Relaxed structures: Fm-3m SnTe(110) on Cmcm DyCl3(001)

4 cells of SnTe(110) on 5 of DyCl3(001), with [001] along [1-10]; the film is strained by +0.8% and −2.7% in the plane and +0.0% along its normal. The learned potential PET-MAD placed the film on the substrate, for up to three pairs of terminations. DFT then relaxed up to 6 Å on each side of the interface, with the rest of the substrate held and the rest of the film rigid, and the same atoms of each slab alone.

The interface (75 Cl, 25 Dy, 40 Sn and 40 Te atoms), relaxed in r2SCAN+rVV10:
180
Lattice="-1.8885 5.8993 0 -16.9961 -5.8993 0 0 0 57.6" pbc="T T F"
Cl -15.11 -2.031 7.08
Cl -11.333 -2.031 7.08
Cl -7.556 -2.031 7.08
Cl -5.668 3.868 7.08
Cl -1.891 3.868 7.08
Cl -15.109 -4.896 8.619
Cl -13.221 1.003 8.619
Cl -9.444 1.003 8.619
Cl -5.667 1.003 8.619
Cl -1.89 1.003 8.619
Dy -17 -2.992 8.754
Dy -13.223 -2.992 8.754
Dy -9.446 -2.992 8.754
Dy -7.557 2.907 8.754
Dy -3.78 2.907 8.754
Cl -15.11 -1.721 10.297
Cl -11.333 -1.721 10.297
Cl -7.556 -1.72 10.297
Cl -5.667 4.179 10.297
Cl -1.89 4.179 10.297
Cl -16.995 -4.163 11.412
Cl -13.218 -4.163 11.412
Cl -11.329 1.736 11.412
Cl -7.552 1.736 11.412
Cl -3.776 1.736 11.412
Dy -15.108 -2.869 12.98
Dy -11.331 -2.869 12.98
Cl -16.996 -1.013 12.98
Cl -13.219 -1.013 12.98
Cl -9.442 -1.013 12.98
Cl -5.665 -1.013 12.98
Dy -9.442 3.03 12.98
Dy -5.665 3.03 12.98
Dy -1.889 3.03 12.98
Cl -3.777 4.886 12.98
Cl -16.996 -4.157 14.532
Cl -13.219 -4.157 14.532
Cl -11.331 1.742 14.532
Cl -7.554 1.742 14.532
Cl -3.777 1.742 14.532
Cl -15.108 -1.742 15.659
Cl -11.331 -1.742 15.659
Cl -7.554 -1.742 15.659
Cl -5.665 4.157 15.659
Cl -1.889 4.157 15.659
Cl -15.108 -4.886 17.211
Dy -16.996 -3.03 17.211
Dy -13.219 -3.03 17.211
Dy -9.442 -3.03 17.211
Cl -13.219 1.013 17.211
Cl -9.442 1.013 17.211
Cl -5.665 1.013 17.211
Cl -1.889 1.013 17.211
Dy -7.554 2.869 17.211
Dy -3.777 2.869 17.211
Cl -15.108 -1.742 18.764
Cl -11.331 -1.742 18.764
Cl -7.554 -1.742 18.764
Cl -5.665 4.157 18.764
Cl -1.889 4.157 18.764
Cl -16.996 -4.157 19.891
Cl -13.219 -4.157 19.891
Cl -11.331 1.742 19.891
Cl -7.554 1.742 19.891
Cl -3.777 1.742 19.891
Dy -15.108 -2.869 21.443
Dy -11.331 -2.869 21.443
Cl -16.996 -1.013 21.443
Cl -13.219 -1.013 21.443
Cl -9.442 -1.013 21.443
Cl -5.665 -1.013 21.443
Dy -9.442 3.03 21.443
Dy -5.665 3.03 21.443
Dy -1.889 3.03 21.443
Cl -3.777 4.886 21.443
Cl -17 -4.163 23.011
Cl -13.223 -4.175 23.003
Cl -11.329 1.73 23.009
Cl -7.553 1.747 23.022
Cl -3.78 1.751 23.022
Cl -15.107 -1.72 24.078
Cl -11.334 -1.721 24.068
Cl -7.558 -1.714 24.08
Cl -5.67 4.191 24.093
Cl -1.887 4.189 24.093
Dy -16.992 -2.985 25.627
Dy -13.22 -3.007 25.601
Dy -9.448 -2.99 25.617
Dy -7.565 2.949 25.663
Dy -3.78 2.954 25.659
Cl -15.115 -4.903 25.8
Cl -13.221 1.003 25.797
Cl -9.438 1.033 25.831
Cl -5.666 1.049 25.842
Cl -1.9 1.02 25.808
Cl -11.348 -1.962 27.235
Cl -15.062 -1.997 27.26
Cl -7.623 -1.917 27.251
Cl -1.841 3.908 27.288
Cl -5.692 3.979 27.277
Te -12.298 0.86 30.324
Te -16.591 -0.578 30.431
Te -8.001 2.281 30.372
Sn -7.082 -0.519 30.549
Sn -2.811 0.719 30.524
Te -3.785 3.819 30.51
Sn -15.691 -3.414 30.555
Sn -11.379 -1.996 30.603
Sn -14.434 0.175 32.404
Sn -10.178 1.602 32.38
Sn -5.927 3.049 32.464
Sn -1.668 4.577 32.495
Te -13.516 -2.81 32.583
Te -9.186 -1.356 32.58
Te -4.946 0.117 32.583
Te -0.759 1.615 32.575
Te -16.534 -0.596 34.895
Te -12.287 0.856 34.869
Te -8.055 2.332 34.891
Te -3.806 3.805 34.906
Sn -15.6 -3.565 34.963
Sn -11.366 -2.029 34.96
Sn -7.102 -0.612 34.967
Sn -2.868 0.916 34.97
Te -13.476 -2.82 37.081
Te -9.227 -1.345 37.081
Sn -14.42 0.13 37.081
Te -4.978 0.13 37.081
Sn -10.171 1.605 37.081
Te -0.729 1.605 37.081
Sn -5.922 3.079 37.081
Sn -1.673 4.554 37.081
Sn -15.6 -3.557 39.322
Sn -11.351 -2.082 39.322
Te -16.545 -0.608 39.322
Sn -7.102 -0.608 39.322
Te -12.295 0.867 39.322
Sn -2.853 0.867 39.322
Te -8.046 2.342 39.322
Te -3.797 3.817 39.322
Te -13.476 -2.82 41.563
Te -9.227 -1.345 41.563
Sn -14.42 0.13 41.563
Te -4.978 0.13 41.563
Sn -10.171 1.605 41.563
Te -0.729 1.605 41.563
Sn -5.922 3.079 41.563
Sn -1.673 4.554 41.563
Sn -15.6 -3.557 43.804
Sn -11.351 -2.082 43.804
Te -16.545 -0.608 43.804
Sn -7.102 -0.608 43.804
Te -12.295 0.867 43.804
Sn -2.853 0.867 43.804
Te -8.046 2.342 43.804
Te -3.797 3.817 43.804
Te -13.476 -2.82 46.045
Te -9.227 -1.345 46.045
Sn -14.42 0.13 46.045
Te -4.978 0.13 46.045
Sn -10.171 1.605 46.045
Te -0.729 1.605 46.045
Sn -5.922 3.079 46.045
Sn -1.673 4.554 46.045
Te -16.546 -0.609 48.395
Te -12.297 0.866 48.395
Te -8.048 2.34 48.395
Te -3.799 3.815 48.395
Sn -15.601 -3.553 48.504
Sn -11.352 -2.079 48.504
Sn -7.103 -0.604 48.504
Sn -2.854 0.871 48.504
Sn -14.425 0.149 50.416
Sn -10.176 1.624 50.416
Sn -5.927 3.099 50.416
Sn -1.678 4.573 50.416
Te -13.479 -2.825 50.521
Te -9.23 -1.35 50.521
Te -4.981 0.125 50.521
Te -0.732 1.6 50.521

The strained slab of Fm-3m SnTe(110) alone (40 Sn and 40 Te atoms), relaxed in r2SCAN+rVV10:
80
Lattice="-1.8885 5.8993 0 -16.9961 -5.8993 0 0 0 33.6" pbc="T T F"
Te -16.559 -0.626 6.744
Te -12.31 0.852 6.743
Te -8.061 2.327 6.744
Te -3.811 3.797 6.744
Sn -15.644 -3.42 6.892
Sn -11.396 -1.941 6.893
Sn -7.146 -0.468 6.893
Sn -2.896 1.005 6.893
Sn -14.442 0.154 8.768
Sn -10.193 1.629 8.768
Sn -5.943 3.103 8.769
Sn -1.694 4.577 8.769
Te -13.478 -2.825 8.905
Te -9.228 -1.349 8.906
Te -4.979 0.125 8.906
Te -0.73 1.599 8.906
Te -16.555 -0.618 11.218
Te -12.306 0.855 11.218
Te -8.057 2.331 11.218
Te -3.808 3.804 11.218
Sn -15.622 -3.485 11.297
Sn -11.372 -2.012 11.297
Sn -7.124 -0.535 11.296
Sn -2.874 0.937 11.297
Te -13.487 -2.808 13.412
Te -9.238 -1.333 13.412
Sn -14.431 0.142 13.412
Te -4.989 0.142 13.412
Sn -10.182 1.617 13.412
Te -0.74 1.617 13.412
Sn -5.933 3.091 13.412
Sn -1.684 4.566 13.412
Sn -15.611 -3.545 15.653
Sn -11.362 -2.071 15.653
Te -16.556 -0.596 15.653
Sn -7.113 -0.596 15.653
Te -12.307 0.879 15.653
Sn -2.864 0.879 15.653
Te -8.058 2.354 15.653
Te -3.809 3.829 15.653
Te -13.487 -2.808 17.894
Te -9.238 -1.333 17.894
Sn -14.431 0.142 17.894
Te -4.989 0.142 17.894
Sn -10.182 1.617 17.894
Te -0.74 1.617 17.894
Sn -5.933 3.091 17.894
Sn -1.684 4.566 17.894
Sn -15.611 -3.545 20.135
Sn -11.362 -2.071 20.135
Te -16.556 -0.596 20.135
Sn -7.113 -0.596 20.135
Te -12.307 0.879 20.135
Sn -2.864 0.879 20.135
Te -8.058 2.354 20.135
Te -3.809 3.829 20.135
Te -13.487 -2.808 22.376
Te -9.238 -1.333 22.376
Sn -14.431 0.142 22.376
Te -4.989 0.142 22.376
Sn -10.182 1.617 22.376
Te -0.74 1.617 22.376
Sn -5.933 3.091 22.376
Sn -1.684 4.566 22.376
Te -16.557 -0.597 24.725
Te -12.308 0.877 24.725
Te -8.059 2.352 24.725
Te -3.81 3.827 24.725
Sn -15.612 -3.541 24.834
Sn -11.363 -2.067 24.834
Sn -7.114 -0.592 24.834
Sn -2.865 0.883 24.834
Sn -14.436 0.161 26.747
Sn -10.187 1.636 26.747
Sn -5.938 3.111 26.747
Sn -1.689 4.585 26.747
Te -13.49 -2.813 26.852
Te -9.241 -1.338 26.852
Te -4.992 0.137 26.852
Te -0.743 1.612 26.852
